Relaxed surfaces of SbCdIn3Te4 (Pa-3)

Miller indices refer to the conventional cell with roughly a = 13.5 Å. A slab's termination, or an adsorbate's site, needn't be the most stable one. Unless it was free, the lattice is the bulk crystal's, which may come from another functional.

A (310) slab (24 Cd, 72 In, 24 Sb and 96 Te atoms), relaxed in r2SCAN+rVV10 with the first 116 atoms held:
216
Lattice="13.4357 0 0 0 42.4876 0 0 0 29.8224" pbc="T T F"
In 9.645 22.718 11.439
Sb 8.107 25.125 11.541
In 12.573 30.164 11.483
Te 5.688 38.89 11.484
Sb 1.389 36.482 11.908
Te 12.405 22.717 11.966
In 5.855 31.443 11.966
In 2.928 38.889 12.011
Te 7.748 15.692 12.135
In 7.58 9.193 12.302
Te 5.813 28.612 12.254
Sb 5.329 1.246 12.42
In 6.187 20.864 12.407
Cd 3.036 27.821 12.378
Te 2.247 20.649 12.523
Te 3.168 24.937 12.508
Te 3.168 32.014 12.494
Te 0.905 7.489 12.616
In 10.508 16.009 12.556
Te 8.965 20.287 12.643
Cd 9.754 27.208 12.583
In 12.905 20.045 12.679
Te 4.471 13.703 12.93
In 0.531 13.945 12.894
Cd 3.682 6.782 12.991
In 2.928 17.981 13.018
Te 12.531 26.501 12.958
Te 10.267 1.976 13.08
Te 10.267 9.053 13.066
Te 11.189 13.341 13.051
Cd 10.4 6.169 13.195
In 7.249 13.126 13.167
Sb 8.107 32.744 13.154
Te 7.623 5.378 13.319
In 5.855 24.797 13.272
Te 5.688 18.298 13.438
In 7.58 2.547 13.608
Te 1.03 11.273 13.608
In 10.508 37.588 13.563
Sb 12.047 39.996 13.665
Sb 5.329 8.865 14.033
In 0.863 3.827 14.09
In 3.79 11.272 14.135
Te 7.748 37.587 14.09
Te 12.405 30.562 14.26
Te 0.905 0.995 14.379
In 12.573 24.063 14.426
Cd 3.682 0.204 14.503
Sb 1.389 16.116 14.544
In 0.531 35.734 14.531
Te 3.55 4.397 14.618
Te 4.471 35.519 14.647
Te 3.55 39.808 14.632
Te 5.813 22.359 14.74
In 9.645 30.88 14.68
Cd 10.4 42.079 14.707
In 7.249 34.916 14.804
Te 11.189 35.157 14.768
In 6.187 28.816 15.019
Cd 3.036 21.652 15.115
Te 2.247 28.574 15.055
In 3.79 32.852 15.142
Te 7.623 41.372 15.082
Te 9.886 16.847 15.204
Te 9.886 23.924 15.19
Te 8.965 28.212 15.175
Sb 12.047 5.127 15.279
Cd 9.754 21.04 15.32
In 12.905 27.997 15.292
Te 12.531 20.249 15.444
In 0.863 39.668 15.396
Te 1.03 33.169 15.563
In 9.645 9.971 15.688
In 12.573 17.417 15.732
Te 5.688 26.144 15.732
Sb 8.107 12.379 15.79
Te 12.405 9.97 16.214
In 5.855 18.697 16.215
Sb 1.389 23.735 16.157
In 2.928 26.143 16.259
Te 7.748 2.946 16.384
Te 5.813 15.866 16.503
Cd 3.036 15.075 16.627
In 7.58 38.934 16.551
In 6.187 8.117 16.655
Te 3.168 19.267 16.742
Sb 5.329 30.987 16.668
In 10.508 3.263 16.805
Te 2.247 7.902 16.771
Te 3.168 12.191 16.756
Cd 9.754 14.462 16.831
In 12.905 7.299 16.928
Te 8.965 7.541 16.892
Te 0.905 37.23 16.865
In 0.531 1.199 17.143
Te 4.471 0.957 17.179
Te 12.531 13.755 17.206
Cd 3.682 36.523 17.24
Te 11.189 0.595 17.3
In 2.928 5.235 17.266
Te 10.267 31.718 17.329
Te 10.267 38.794 17.315
In 7.249 0.38 17.416
Sb 8.107 19.998 17.403
Cd 10.4 35.91 17.444
In 5.855 12.051 17.521
Te 7.623 35.119 17.568
Te 5.688 5.552 17.687
In 10.508 24.842 17.812
Sb 12.047 27.25 17.914
In 7.58 32.288 17.856
Te 1.03 41.015 17.857
Te 7.748 24.841 18.339
In 0.863 33.568 18.339
Sb 5.329 38.606 18.281
In 3.79 41.014 18.384
Sb 7.98 38.026 7.173
Te 12.428 35.735 7.389
In 9.588 35.925 8.049
Te 6.005 41.417 7.982
Te 3.121 37.675 8.06
Te 3.226 2.224 8.186
Te 9.263 33.107 8.255
Te 2.594 33.296 8.338
In 5.859 1.712 8.388
Cd 3.42 40.349 8.621
Te 12.382 39.459 8.8
Sb 8.191 3.125 8.865
In 13.398 33.708 8.924
In 5.77 37.606 8.896
In 6.625 33.252 8.981
Te 5.69 30.702 9.103
Cd 9.513 39.38 9.065
Sb 12.208 10.276 9.185
Te 12.141 0.747 9.26
Te 7.692 7.875 9.72
In 2.819 30.796 9.689
In 10.507 8.214 9.967
Te 0.715 13.816 10.047
Te 3.559 10.008 10.103
In 12.728 37.046 10.059
Sb 1.226 28.636 10.3
In 9.704 1.24 10.396
Te 10.979 5.46 10.362
Te 4.351 5.735 10.429
Te 3.465 17.072 10.405
In 0.823 16.607 10.506
In 7.146 5.171 10.553
Cd 3.255 12.66 10.628
Te 5.932 35.246 10.682
In 3.708 3.036 10.832
In 6.238 41.553 10.826
In 0.222 5.539 10.887
Te 7.686 11.627 10.864
Cd 10.542 11.664 10.906
Te 10.092 36.39 10.941
Te 2.225 41.414 10.915
In 0.938 9.922 10.999
Sb 11.883 17.972 10.997
Te 9.889 29.622 10.973
Cd 3.189 34.512 10.999
In 12.801 41.141 11.039
Cd 9.906 33.395 11.099
Te 8.971 41.078 11.231
Te 0.892 2.961 11.328
Te 12.69 33.073 11.464
Te 0.746 30.659 18.358
Te 12.543 18.283 18.494
Te 4.465 22.653 18.591
Cd 3.53 30.337 18.724
Sb 1.553 3.272 18.825
In 12.498 11.322 18.823
In 0.635 22.59 18.783
Cd 10.246 29.219 18.823
Te 3.547 34.109 18.849
Cd 2.893 9.58 18.917
In 13.214 15.705 18.936
Te 11.211 22.317 18.908
Te 3.344 27.341 18.881
Te 5.75 9.617 18.958
In 9.727 18.208 18.991
In 7.198 22.178 18.997
Te 7.504 28.486 19.14
Cd 10.181 8.583 19.194
In 12.613 4.637 19.316
In 6.29 16.073 19.269
Te 9.971 4.172 19.418
Te 9.085 15.509 19.393
In 3.731 20.003 19.426
Te 2.457 15.784 19.461
Sb 12.209 35.095 19.522
Te 9.877 11.236 19.72
Te 12.72 7.427 19.775
In 0.708 26.686 19.763
In 2.929 13.03 19.856
Te 5.743 13.369 20.103
In 10.617 32.935 20.134
Sb 1.227 10.968 20.637
Te 1.295 20.497 20.563
Te 7.746 33.029 20.719
Cd 3.923 24.352 20.757
In 6.81 30.479 20.841
In 7.666 26.125 20.926
In 0.038 30.023 20.899
Sb 5.245 18.119 20.957
Te 1.053 24.272 21.022
Cd 10.016 23.383 21.202
In 7.577 19.532 21.435
Te 10.841 30.435 21.484
Te 10.21 19.019 21.637
Te 4.172 30.625 21.567
Te 7.431 22.314 21.841
Te 10.315 26.056 21.763
In 3.848 27.806 21.773
Te 1.007 27.996 22.433
Sb 5.456 25.706 22.65

A (100) slab (8 Cd, 24 In, 8 Sb and 32 Te atoms), relaxed in r2SCAN+rVV10:
72
Lattice="13.4357 0 0 0 13.4357 0 0 0 27.4344" pbc="T T F"
Te 9.023 0.823 7.009
Te 11.131 7.54 7.009
In 11.617 0.698 7.685
In 8.537 7.416 7.685
Te 12.597 3.286 7.904
Te 7.556 10.004 7.904
Cd 9.653 3.203 8.309
Cd 10.501 9.921 8.309
Te 5.497 1.398 8.583
Te 1.221 8.116 8.583
Sb 7.968 5.2 9.256
Sb 12.185 11.918 9.256
Te 2.975 4.549 9.493
Te 3.743 11.267 9.493
In 5.566 3.774 9.957
In 1.151 10.492 9.957
In 3.474 0.457 10.151
In 3.244 7.175 10.151
In 12.827 3.064 10.72
In 7.327 9.781 10.72
Te 12.515 5.876 11.147
Te 7.638 12.594 11.147
Te 10.138 2.312 11.274
In 9.704 6.205 11.266
Te 10.015 9.03 11.274
In 10.449 12.922 11.266
Sb 1.451 1.447 11.894
Sb 5.267 8.165 11.894
Te 5.89 3.237 12.714
Te 0.828 9.955 12.714
Cd 3.104 3.153 13.391
Cd 3.614 9.871 13.391
Te 2.323 5.901 13.462
In 6.22 5.934 13.471
Te 4.395 12.619 13.462
In 0.498 12.652 13.471
Cd 9.822 3.153 14.044
Te 9.041 5.901 13.972
In 12.938 5.934 13.963
Cd 10.332 9.871 14.044
Te 11.112 12.619 13.972
In 7.215 12.652 13.963
Te 12.608 3.237 14.72
Te 7.546 9.955 14.72
Sb 8.169 1.447 15.54
Sb 11.985 8.165 15.54
Te 3.42 2.312 16.16
In 2.986 6.205 16.169
Te 3.297 9.03 16.16
In 3.731 12.922 16.169
Te 5.797 5.876 16.288
Te 0.92 12.594 16.288
In 6.109 3.064 16.714
In 0.609 9.781 16.714
In 10.191 0.457 17.283
In 9.962 7.175 17.283
In 12.284 3.774 17.478
In 7.869 10.492 17.478
Te 9.693 4.549 17.942
Te 10.461 11.267 17.942
Sb 1.251 5.2 18.178
Sb 5.467 11.918 18.178
Te 12.215 1.398 18.851
Te 7.939 8.116 18.851
Cd 2.935 3.203 19.125
Cd 3.783 9.921 19.125
Te 5.879 3.286 19.531
Te 0.838 10.004 19.531
In 4.899 0.698 19.749
In 1.819 7.416 19.749
Te 2.305 0.823 20.425
Te 4.413 7.54 20.425
